Relaxed structures from a DFT study of these cases:
- bis(ethylcyclopentadienyl)ruthenium adsorbed on a full inhibitor layer of (dimethylamino)trimethylsilane (bound by SiMe3(NMe2) + H* → SiC3H9* + C2H7N; 2.8 per nm²) on Cu2O(100) with 5.6 bridging OH per nm² (a model of copper's native oxide)
- the reaction Ru(EtCp)2 → C14H17Ru* + H* (by C-H scission, and then H2O leaves to the gas; Ru(EtCp)2 = bis(ethylcyclopentadienyl)ruthenium) at a full inhibitor layer of (dimethylamino)trimethylsilane (bound by SiMe3(NMe2) + H* → SiC3H9* + C2H7N; 2.8 per nm²) on Cu2O(100) with 5.6 bridging OH per nm² (a model of copper's native oxide)
- the reaction O-[C3H9Si]* + Ru(EtCp)2 → O-Ru(EtCp)* + [C3H9Si]EtCp (Ru(EtCp)2 = bis(ethylcyclopentadienyl)ruthenium) at a full inhibitor layer of (dimethylamino)trimethylsilane (bound by SiMe3(NMe2) + H* → SiC3H9* + C2H7N; 2.8 per nm²) on Cu2O(100) with 5.6 bridging OH per nm² (a model of copper's native oxide)
- bis(ethylcyclopentadienyl)ruthenium adsorbed on a full inhibitor layer of (dimethylamino)trimethylsilane (bound by SiMe3(NMe2) + H* → SiC3H9* + C2H7N; 2.8 per nm²), less one molecule per cell, on Cu2O(100) with 5.6 bridging OH per nm² (a model of copper's native oxide)
- the reaction Ru(EtCp)2 → C14H17Ru* + H* (by C-H scission, and then H2O leaves to the gas; Ru(EtCp)2 = bis(ethylcyclopentadienyl)ruthenium) at a full inhibitor layer of (dimethylamino)trimethylsilane (bound by SiMe3(NMe2) + H* → SiC3H9* + C2H7N; 2.8 per nm²), less one molecule per cell, on Cu2O(100) with 5.6 bridging OH per nm² (a model of copper's native oxide)
- the reaction O-[C3H9Si]* + Ru(EtCp)2 → O-Ru(EtCp)* + [C3H9Si]EtCp (Ru(EtCp)2 = bis(ethylcyclopentadienyl)ruthenium) at a full inhibitor layer of (dimethylamino)trimethylsilane (bound by SiMe3(NMe2) + H* → SiC3H9* + C2H7N; 2.8 per nm²), less one molecule per cell, on Cu2O(100) with 5.6 bridging OH per nm² (a model of copper's native oxide)

They can include metastable forms and reference structures, such as a clean host or a free molecule. Learned potentials proposed many of the starting structures, and made any amorphous part.

A slab (C23Cu64H56O39RuSi3), relaxed in r2SCAN+rVV10 with the first 56 atoms held:
186
Lattice="11.9648 0 0 0 11.9648 0 0 0 30" pbc="T T F"
H 2.984 0.804 6.008
H 8.967 0.816 6.012
H 5.975 3.802 6.002
H 11.955 3.81 6.005
H 2.991 6.791 6.003
H 8.97 6.787 6
H 5.982 9.79 6.003
H 11.963 9.783 6.015
O 5.976 2.989 6.521
O 11.957 2.994 6.521
O 2.989 5.976 6.522
O 8.971 5.975 6.521
O 5.98 8.975 6.521
O 11.962 8.967 6.53
O 2.984 11.954 6.526
O 8.966 11.963 6.525
Cu 1.565 0.014 7.71
Cu 4.402 0.014 7.711
Cu 7.549 0.019 7.712
Cu 10.384 0.017 7.71
Cu 1.411 3.013 7.706
Cu 4.558 3.011 7.706
Cu 7.394 3.013 7.707
Cu 10.54 3.014 7.707
Cu 1.57 6.001 7.707
Cu 4.406 5.999 7.709
Cu 7.552 5.999 7.706
Cu 10.388 6.001 7.708
Cu 1.416 8.988 7.714
Cu 4.563 8.997 7.707
Cu 7.397 8.995 7.708
Cu 10.542 8.988 7.713
O 5.975 0.001 8.656
O 2.984 2.989 8.651
O 8.967 2.991 8.653
O 5.98 5.982 8.652
O 11.962 5.983 8.652
O 2.992 8.972 8.655
O 8.968 8.971 8.656
O 11.957 11.963 8.655
Cu 2.983 1.487 9.713
Cu 5.978 1.505 9.71
Cu 8.969 1.488 9.714
Cu 11.959 1.503 9.708
Cu 2.985 4.491 9.708
Cu 5.98 4.481 9.716
Cu 8.97 4.493 9.71
Cu 11.96 4.482 9.714
Cu 2.989 7.469 9.715
Cu 5.978 7.486 9.708
Cu 8.969 7.469 9.718
Cu 11.961 7.485 9.71
Cu 2.986 10.476 9.71
Cu 5.977 10.463 9.717
Cu 8.969 10.476 9.71
Cu 11.958 10.46 9.715
O 5.983 2.988 10.778
O 11.856 2.995 10.776
O 3.091 5.977 10.794
O 8.958 5.978 10.802
O 6.015 8.969 10.787
O 11.864 8.974 10.785
O 2.945 11.957 10.789
O 9.057 11.962 10.798
Cu 1.424 3.027 11.786
Cu 4.45 2.987 11.78
Cu 1.568 5.978 11.838
Cu 10.48 5.982 11.846
Cu 1.43 8.938 11.792
Cu 4.499 8.92 11.822
Cu 4.482 11.893 11.814
Cu 1.448 0.128 11.868
Cu 10.552 0.131 11.889
Cu 7.403 2.972 11.93
Cu 10.392 3.037 11.9
Cu 4.587 5.933 11.9
Cu 7.514 5.935 11.943
Cu 7.455 8.938 11.926
Cu 10.38 8.957 11.875
Cu 7.557 11.922 11.864
O 2.939 3 12.812
O 2.953 8.861 12.808
O 0.043 5.99 12.876
O 6.013 11.876 12.858
O 0.034 0.341 13.041
O 8.89 2.999 12.986
O 6.053 5.877 13.049
O 8.927 8.942 13.016
Cu 2.914 1.392 13.716
Cu 5.608 1.5 13.712
Cu 0.109 4.296 13.704
Cu 2.856 10.452 13.705
Cu 0.065 10.575 13.718
Cu 3.081 4.559 13.783
Cu 3.078 7.329 13.814
Cu 11.961 7.601 13.76
Cu 9.259 10.571 13.815
Cu 9.286 1.455 13.882
Cu 5.718 4.281 13.933
Cu 9.178 4.532 13.937
Cu 9.198 7.356 13.918
Cu 5.848 7.538 13.85
Cu 5.843 10.355 13.88
Cu 0.011 2.017 13.976
O 11.924 9.094 14.841
O 2.673 11.891 14.837
O 9.58 0.012 14.991
O 5.266 2.82 14.993
O 3.275 5.94 15.013
O 9.293 5.939 15.113
O 5.716 8.956 15.067
H 10.523 11.945 15.202
C 0.56 3.368 15.434
H 3.376 11.877 15.496
H 2.516 5.85 15.604
H 10.111 5.894 15.622
H 7.149 0.535 15.798
H 0.254 5.597 15.799
H 8.038 2.036 15.968
H 8.686 9.308 15.98
H 1.466 1.41 16.075
C 0.675 4.655 16.137
H 7.378 6.438 16.208
C 1.339 2.468 16.26
C 7.26 1.424 16.427
H 2.446 8.028 16.408
Si 5.632 2.295 16.519
H 5.634 6.36 16.535
Si 0.205 9.148 16.473
H 2.577 9.777 16.495
H 4.771 0.005 16.613
Si 6.356 8.699 16.578
H 7.866 10.682 16.709
H 0.17 11.639 16.651
C 6.568 6.866 16.804
C 7.978 9.598 16.765
H 10.097 7.872 16.871
C 2.008 8.92 16.865
H 3.428 1.109 17.032
H 8.882 3.696 17.033
C 4.496 0.933 17.127
H 9.831 1.156 17.097
H 10.571 10.937 17.135
H 11.479 6.837 17.236
C 11.654 10.8 17.163
C 1.537 4.536 17.289
C 11.102 7.858 17.298
H 7.618 1.095 17.404
C 1.924 3.168 17.358
Ru 11.73 3.284 17.521
H 4.714 4.315 17.613
H 6.473 4.367 17.576
C 5.617 3.709 17.724
H 2.949 6.062 17.73
H 8.434 9.359 17.731
C 10.06 1.939 17.801
C 9.564 3.28 17.76
H 4.747 10.228 17.788
H 6.771 6.643 17.857
H 2.168 8.86 17.945
C 5.216 9.259 17.948
H 2.544 2.735 18.127
H 4.423 8.527 18.107
H 4.71 0.758 18.186
C 2.046 5.627 18.182
H 1.316 6.437 18.222
H 0.002 10.85 18.211
H 9.533 5.994 18.4
H 11.004 8.093 18.362
H 5.656 3.332 18.75
C 10.93 1.831 18.925
C 10.111 4.004 18.864
H 5.8 9.323 18.873
H 11.476 0.951 19.223
C 9.688 5.375 19.287
C 10.97 3.104 19.57
H 3.214 4.451 19.59
C 2.389 5.164 19.594
H 8.702 5.284 19.762
H 11.638 6.155 19.818
H 1.528 4.683 20.06
H 2.691 6.012 20.212
C 10.643 6.056 20.256
H 11.54 3.34 20.455
H 10.286 7.052 20.519
H 10.74 5.486 21.183

A slab (C23Cu64H58O40RuSi3), relaxed in r2SCAN+rVV10 with the first 56 atoms held:
189
Lattice="11.9648 0 0 0 11.9648 0 0 0 30" pbc="T T F"
H 2.984 0.804 6.008
H 8.967 0.816 6.012
H 5.975 3.802 6.002
H 11.955 3.81 6.005
H 2.991 6.791 6.003
H 8.97 6.787 6
H 5.982 9.79 6.003
H 11.963 9.783 6.015
O 5.976 2.989 6.521
O 11.957 2.994 6.521
O 2.989 5.976 6.522
O 8.971 5.975 6.521
O 5.98 8.975 6.521
O 11.962 8.967 6.53
O 2.984 11.954 6.526
O 8.966 11.963 6.525
Cu 1.565 0.014 7.71
Cu 4.402 0.014 7.711
Cu 7.549 0.019 7.712
Cu 10.384 0.017 7.71
Cu 1.411 3.013 7.706
Cu 4.558 3.011 7.706
Cu 7.394 3.013 7.707
Cu 10.54 3.014 7.707
Cu 1.57 6.001 7.707
Cu 4.406 5.999 7.709
Cu 7.552 5.999 7.706
Cu 10.388 6.001 7.708
Cu 1.416 8.988 7.714
Cu 4.563 8.997 7.707
Cu 7.397 8.995 7.708
Cu 10.542 8.988 7.713
O 5.975 0.001 8.656
O 2.984 2.989 8.651
O 8.967 2.991 8.653
O 5.98 5.982 8.652
O 11.962 5.983 8.652
O 2.992 8.972 8.655
O 8.968 8.971 8.656
O 11.957 11.963 8.655
Cu 2.983 1.487 9.713
Cu 5.978 1.505 9.71
Cu 8.969 1.488 9.714
Cu 11.959 1.503 9.708
Cu 2.985 4.491 9.708
Cu 5.98 4.481 9.716
Cu 8.97 4.493 9.71
Cu 11.96 4.482 9.714
Cu 2.989 7.469 9.715
Cu 5.978 7.486 9.708
Cu 8.969 7.469 9.718
Cu 11.961 7.485 9.71
Cu 2.986 10.476 9.71
Cu 5.977 10.463 9.717
Cu 8.969 10.476 9.71
Cu 11.958 10.46 9.715
O 0.047 2.994 10.789
O 5.915 2.988 10.778
O 3.03 5.979 10.806
O 9.043 5.976 10.801
O 5.925 8.972 10.793
O 11.951 8.968 10.786
O 2.901 11.963 10.787
O 9.01 11.96 10.78
Cu 10.517 0.093 11.842
Cu 10.501 3.029 11.825
Cu 7.433 3.05 11.8
Cu 10.439 8.878 11.825
Cu 4.409 11.916 11.829
Cu 7.47 11.897 11.785
Cu 1.416 0.083 11.875
Cu 4.443 3.022 11.87
Cu 1.509 3.074 11.899
Cu 1.56 5.933 11.924
Cu 10.534 5.88 11.901
Cu 4.54 6.007 11.882
Cu 7.547 5.99 11.877
Cu 1.463 8.915 11.876
Cu 4.44 8.948 11.885
Cu 7.421 8.888 11.859
O 8.956 3.096 12.818
O 5.95 11.866 12.82
O 8.94 8.78 12.887
O 11.94 0.225 12.995
O 2.991 3.14 12.981
O 0.062 5.789 12.991
O 6.056 6.03 12.951
O 2.942 8.911 12.96
Cu 8.831 1.425 13.578
Cu 6.005 1.513 13.698
Cu 0.16 2.058 13.702
Cu 9.04 10.422 13.689
Cu 11.916 10.472 13.666
Cu 2.786 1.531 13.833
Cu 11.913 7.443 13.814
Cu 2.8 10.536 13.808
Cu 6.021 4.436 13.874
Cu 8.999 4.578 13.885
Cu 9.111 7.262 13.911
Cu 5.985 7.605 13.917
Cu 5.942 10.377 13.89
Cu 3.284 4.681 13.964
Cu 3.257 7.402 13.961
Cu 0.57 4.813 14.507
O 9.072 11.949 14.713
O 11.768 9.001 14.795
O 2.628 0.041 14.922
O 5.949 2.909 14.903
H 9.952 0.11 15.097
O 3.711 6.058 15.146
O 5.912 9.021 15.118
O 9.21 5.887 15.163
H 10.257 2.696 15.255
O 11.076 2.208 15.44
H 10.114 5.835 15.509
H 3.354 0.044 15.56
H 3.078 5.973 15.878
H 11.528 2.749 16.134
H 5.281 0.242 16.248
C 1.218 4.348 16.207
H 8.226 1.181 16.348
H 1.796 2.172 16.258
H 8.603 9.916 16.324
H 0.028 11.699 16.287
H 2.212 8.163 16.404
Si 11.91 9.219 16.428
Si 6.144 2.545 16.504
H 8.542 2.915 16.517
H 7.663 6.828 16.57
H 2.283 9.899 16.647
C 1.836 3.149 16.727
Si 6.36 8.964 16.713
H 3.995 1.352 16.816
H 5.932 6.592 16.807
H 9.783 8.025 16.843
C 5.049 1.084 16.913
C 7.905 2.091 16.854
C 1.728 8.997 16.919
C 11.459 10.971 16.906
H 7.513 11.16 16.905
H 10.387 11.172 16.864
C 7.79 10.112 17.025
C 6.787 7.205 17.103
H 4.874 4.565 17.158
C 1.54 5.361 17.194
H 1.228 6.395 17.151
H 11.143 6.985 17.277
C 10.778 8.016 17.294
H 4.449 10.366 17.542
C 5.728 4.014 17.551
H 6.583 4.689 17.588
C 4.949 9.442 17.835
H 5.217 0.742 17.939
H 10.451 1.665 17.91
H 8.064 1.975 17.928
C 2.539 3.437 17.939
H 9.497 4.216 17.912
H 4.198 8.651 17.869
H 11.777 11.144 17.941
H 1.847 8.851 17.997
H 8.176 9.975 18.04
C 2.377 4.827 18.231
H 6.945 7.061 18.176
Ru 0.442 3.813 18.27
H 10.666 8.304 18.343
H 3.107 2.731 18.526
C 10.728 2.455 18.589
H 5.501 3.71 18.577
C 10.231 3.798 18.585
H 4.017 5.99 18.866
H 5.332 9.583 18.851
C 3.071 5.625 19.29
H 9.895 6.374 19.32
H 2.478 6.516 19.51
C 11.646 2.335 19.672
C 10.833 4.511 19.666
H 0.335 6.919 19.651
H 0.227 1.445 19.945
C 10.465 5.888 20.116
C 11.715 3.601 20.329
H 3.991 3.991 20.388
C 11.649 6.76 20.512
C 3.367 4.867 20.576
H 11.316 7.732 20.88
H 2.445 4.521 21.043
H 9.781 5.794 20.968
H 0.345 3.824 21.202
H 3.898 5.502 21.287
H 0.28 6.292 21.299
